Relaxed structures: NaPoSe2

Films of NaPoSe2 were cut with (001), (110) or (101) faces. Each has the bulk's composition, and bare surfaces. Indices refer to the conventional cell of the ordered crystal (I41/amd). The in-plane lattice was held at the bulk's, and all atoms relaxed.

The (001) surface of NaPoSe2 (I41/amd), 11.9 Å film, relaxed in r2SCAN:
16
Lattice="6.0336 0 0 0 6.0336 0 0 0 22.1465" pbc="T T F"
Se 0 0 6.427
Na 3.017 0 6.573
Po 0 3.017 6.74
Se 3.017 3.017 6.75
Na 0 0 9.302
Se 0 3.017 9.39
Po 3.017 3.017 9.518
Se 3.017 0 9.677
Se 3.017 3.017 12.469
Po 3.017 0 12.629
Se 0 0 12.756
Na 0 3.017 12.845
Po 0 0 15.406
Se 3.017 0 15.396
Na 3.017 3.017 15.573
Se 0 3.017 15.719

The (001) surface of NaPoSe2 (I41/amd), 11.9 Å film, relaxed in PBEsol:
16
Lattice="5.9815 0 0 0 5.9815 0 0 0 22.1465" pbc="T T F"
Se 0 0 6.465
Na 2.991 0 6.588
Po 0 2.991 6.78
Se 2.991 2.991 6.773
Na 0 0 9.329
Se 0 2.991 9.437
Po 2.991 2.991 9.557
Se 2.991 0 9.703
Se 2.991 2.991 12.443
Po 2.991 0 12.59
Se 0 0 12.709
Na 0 2.991 12.817
Po 0 0 15.367
Se 2.991 0 15.374
Na 2.991 2.991 15.558
Se 0 2.991 15.682

The (110) surface of NaPoSe2 (I41/amd), 8.4 Å film, relaxed in r2SCAN:
16
Lattice="7.3231 0.0244 0 -2.3751 6.9273 0 0 0 19.3347" pbc="T T F"
Na 3.662 0.012 6.635
Se 1.144 1.902 6.567
Po -1.188 3.464 6.551
Se 3.804 5.049 6.567
Na 0 0 8.536
Po 2.474 3.476 8.501
Se 4.791 1.819 8.618
Se 0.157 5.132 8.618
Se 1.345 1.669 10.716
Se 3.603 5.283 10.716
Po 3.662 0.012 10.834
Na -1.188 3.464 10.799
Na 2.474 3.476 12.7
Po 0 0 12.783
Se 4.991 1.586 12.768
Se -0.043 5.366 12.768

The (110) surface of NaPoSe2 (I41/amd), 8.4 Å film, relaxed in PBEsol:
16
Lattice="7.2824 0.0082 0 -2.3771 6.8835 0 0 0 19.3347" pbc="T T F"
Se 1.128 1.892 6.577
Po -1.189 3.442 6.597
Se 3.777 4.999 6.577
Na 3.641 0.004 6.652
Na 0 0 8.53
Po 2.453 3.446 8.521
Se 4.761 1.8 8.63
Se 0.144 5.091 8.63
Se 1.333 1.649 10.705
Se 3.573 5.242 10.705
Po 3.641 0.004 10.814
Na -1.189 3.442 10.804
Po 0 0 12.737
Na 2.453 3.446 12.682
Se 4.965 1.558 12.758
Se -0.06 5.334 12.758
